Relaxed surfaces of CsAu9Ga16 (P4/mmm)

Miller indices refer to the conventional cell with roughly a = 4.3 Å, c = 27.9 Å. A slab's termination, or an adsorbate's site, needn't be the most stable one. Unless it was free, the lattice is the bulk crystal's, which may come from another functional.

A (001) slab (18 Au, 2 Cs and 32 Ga atoms), relaxed in r2SCAN+rVV10:
52
Lattice="6.2008 0 0 0 6.2008 0 0 0 43.5961" pbc="T T F"
Cs 0 0 8.341
Au 3.1 0 10.264
Au 0 3.1 10.264
Ga 1.588 1.588 11.485
Ga 4.613 1.588 11.485
Ga 1.588 4.613 11.485
Ga 4.613 4.613 11.485
Au 0 0 12.906
Au 3.1 3.1 13.024
Ga 1.533 1.533 14.44
Ga 4.668 1.533 14.44
Ga 1.533 4.668 14.44
Ga 4.668 4.668 14.44
Au 3.1 0 15.923
Au 0 3.1 15.923
Ga 1.548 1.548 17.397
Ga 4.653 1.548 17.397
Ga 1.548 4.653 17.397
Ga 4.653 4.653 17.397
Au 0 0 18.877
Au 3.1 3.1 18.865
Ga 1.551 1.551 20.33
Ga 4.65 1.551 20.33
Ga 1.551 4.65 20.33
Ga 4.65 4.65 20.33
Au 3.1 0 21.798
Au 0 3.1 21.798
Ga 1.549 1.549 23.267
Ga 4.652 1.549 23.267
Ga 1.549 4.652 23.267
Ga 4.652 4.652 23.267
Au 0 0 24.731
Au 3.1 3.1 24.719
Ga 1.553 1.553 26.199
Ga 4.648 1.553 26.199
Ga 1.553 4.648 26.199
Ga 4.648 4.648 26.199
Au 3.1 0 27.673
Au 0 3.1 27.673
Ga 1.568 1.568 29.156
Ga 4.633 1.568 29.156
Ga 1.568 4.633 29.156
Ga 4.633 4.633 29.156
Au 0 0 30.572
Au 3.1 3.1 30.69
Ga 1.512 1.512 32.111
Ga 4.689 1.512 32.111
Ga 1.512 4.689 32.111
Ga 4.689 4.689 32.111
Au 3.1 0 33.332
Au 0 3.1 33.332
Cs 3.1 3.1 35.255

A (001) slab (9 Au, 1 Cs and 16 Ga atoms), relaxed in r2SCAN+rVV10 with the first 16 atoms held:
26
Lattice="4.3846 0 0 0 4.3846 0 0 0 41.5509" pbc="T T F"
Au 0 0 12.975
Ga 2.192 0 14.446
Ga 0 2.192 14.446
Au 2.192 2.192 15.93
Ga 2.192 0 17.402
Ga 0 2.192 17.402
Au 0 0 18.877
Ga 2.192 0 20.33
Ga 0 2.192 20.33
Au 2.192 2.192 21.798
Ga 2.192 0 23.266
Ga 0 2.192 23.266
Au 0 0 24.719
Ga 2.192 0 26.194
Ga 0 2.192 26.194
Au 2.192 2.192 27.666
Cs 0 0 8.319
Au 2.192 2.192 10.226
Ga 2.192 0 11.498
Ga 0 2.192 11.498
Ga 2.192 0 29.149
Ga 0 2.192 29.149
Au 0 0 30.61
Ga 2.192 0 32.087
Ga 0 2.192 32.087
Au 2.192 2.192 33.314
